Relaxed structures: P-3m1 Ag2BaS2(0001) on R-3m GeSb2Te4(0001)

1 cell of Ag2BaS2(0001) on 1 of GeSb2Te4(0001), with [2-1-10] along [1-210]; the film is strained by −2.1% and −2.1% in the plane and +2.1% along its normal. The learned potential PET-MAD placed the film on the substrate, for up to three pairs of terminations. DFT then relaxed up to 6 Å on each side of the interface, with the rest of the substrate held and the rest of the film rigid, and the same atoms of each slab alone.

The interface (8 Ag, 4 Ba, 2 Ge, 8 S, 4 Sb and 8 Te atoms), relaxed in r2SCAN+rVV10:
34
Lattice="4.2598 0 0 -2.1299 3.6891 0 0 0 69.12" pbc="T T F"
Te 0.002 2.46 7.298
Sb 2.136 1.232 8.997
Te 0.001 0.002 11.007
Ge 0 2.459 12.664
Te 2.13 1.23 14.353
Sb 0 0 16.362
Te 0 2.459 18.061
Te 2.13 1.23 21.017
Sb 0 0 22.717
Te 0 2.459 24.725
Ge 2.13 1.23 26.414
Te -2.111 3.678 28.101
Sb -0.01 2.465 30.098
Te 2.15 1.218 31.805
Ag 2.187 1.186 34.636
S -2.078 3.649 35.326
Ba 0.05 2.421 37.26
S 2.179 1.192 39.143
Ag -2.084 3.653 40.04
Ag 2.175 1.194 41.814
S -2.084 3.653 42.718
Ba 0.046 2.423 44.604
S 2.176 1.193 46.491
Ag -2.084 3.653 47.395
Ag 2.175 1.194 49.169
S -2.084 3.653 50.073
Ba 0.046 2.423 51.959
S 2.176 1.193 53.846
Ag -2.084 3.653 54.751
Ag 2.175 1.194 56.525
S -2.082 3.652 57.442
Ba 0.048 2.423 59.323
S 2.177 1.192 61.287
Ag -2.083 3.651 61.809

The strained slab of P-3m1 Ag2BaS2(0001) alone (8 Ag, 4 Ba and 8 S atoms), relaxed in r2SCAN+rVV10:
20
Lattice="4.2598 0 0 -2.1299 3.6891 0 0 0 40.32" pbc="T T F"
Ag 2.168 1.2 6.654
S -2.094 3.66 7.152
Ba 0.037 2.429 9.13
S 2.167 1.199 11.017
Ag -2.094 3.66 11.916
Ag 2.165 1.201 13.69
S -2.095 3.659 14.593
Ba 0.035 2.429 16.479
S 2.165 1.199 18.366
Ag -2.094 3.66 19.271
Ag 2.165 1.201 21.045
S -2.095 3.659 21.949
Ba 0.035 2.429 23.835
S 2.165 1.199 25.722
Ag -2.094 3.66 26.626
Ag 2.165 1.201 28.4
S -2.092 3.658 29.317
Ba 0.038 2.429 31.199
S 2.167 1.199 33.163
Ag -2.093 3.658 33.685
